Cubic Pt6AuAs from first principles

This crystal was modelled from Pt6CuSb (Fm-3m; itself a constructed crystal) by replacing Cu by Au, then replacing Sb by As.

How was it computed?
Structure relaxed by r2SCAN in our DFT code. Relaxed separately: the hybrid HSE06 (our DFT code), PBEsol (our DFT code) and the machine-learned potential PET-OMat-S.

Computing times, on virtual CPUs of a shared AMD EPYC server
Method | k-points | One run
r2SCAN (our DFT code) | 9×9×9 | 43 s on 1 CPU
PBEsol (our DFT code) | 9×9×9 | 29 s on 1 CPU
SCAN (VASP) | 9×9×9 | not given
SCAN+rVV10 (VASP) | 9×9×9 | not given
HSE06 (our DFT code) | 7×7×7 | 30 s on 8 CPUs
HISS (our DFT code) | 7×7×7 | 30 s on 8 CPUs
PET-OMat-S | n/a | 1 s on 1 CPU
One run is the wall time to compute the 8-atom cell from scratch, at fixed geometry with those k-points, plus any analysis of its bands, orbitals and charges, which differs between methods.

A machine-learned potential finds that this structure, once disturbed, distorts and gains at least 32 meV per atom. HSE06 tends to make a metal's bands too wide and its moments too large, so a GGA is often nearer to measurement. The density of states is a broadened average over interpolated bands, and can be 20% or more from the value at the Fermi level itself.

Where are the atoms?
The crystal is cubic (Fm-3m). Its primitive cell in extended XYZ format, in Å:
8
Lattice="0 3.9754 3.9754 3.9754 0 3.9754 3.9754 3.9754 0" pbc="T T T"
Au 0 0 0
As 3.975 3.975 3.975
Pt 0 1.988 1.988
Pt 1.988 3.975 1.988
Pt 3.975 1.988 1.988
Pt 1.988 0 1.988
Pt 1.988 1.988 3.975
Pt 1.988 1.988 0

What is known of its stability?
At 0 K, r2SCAN finds it unstable, with imaginary vibration at the zone centre (down to 121i cm⁻¹). In r2SCAN it is unstable against its elements.

What does the calculation predict?
Property | r2SCAN | HSE06 | PBEsol | PET-OMat-S
Formation energy (eV/atom) | 0.037 | −0.033 | 0.008 | 0.006
Volume per atom (Å³) | 15.71 | 15.55 | 15.42 | 16.01
Bulk modulus (GPa) | n/a | 232 | 243 | 205
Density of states at E_F (states/eV per atom) | 0.93 | 0.68 | 0.95 | n/a
Shear modulus (GPa) | n/a | n/a | 43 | 18
Debye temperature from elasticity (K) | n/a | n/a | 201 | 132

It has no band gap in r2SCAN, and the states at the Fermi level are mainly Pt d. It has none in HSE06 or HISS either.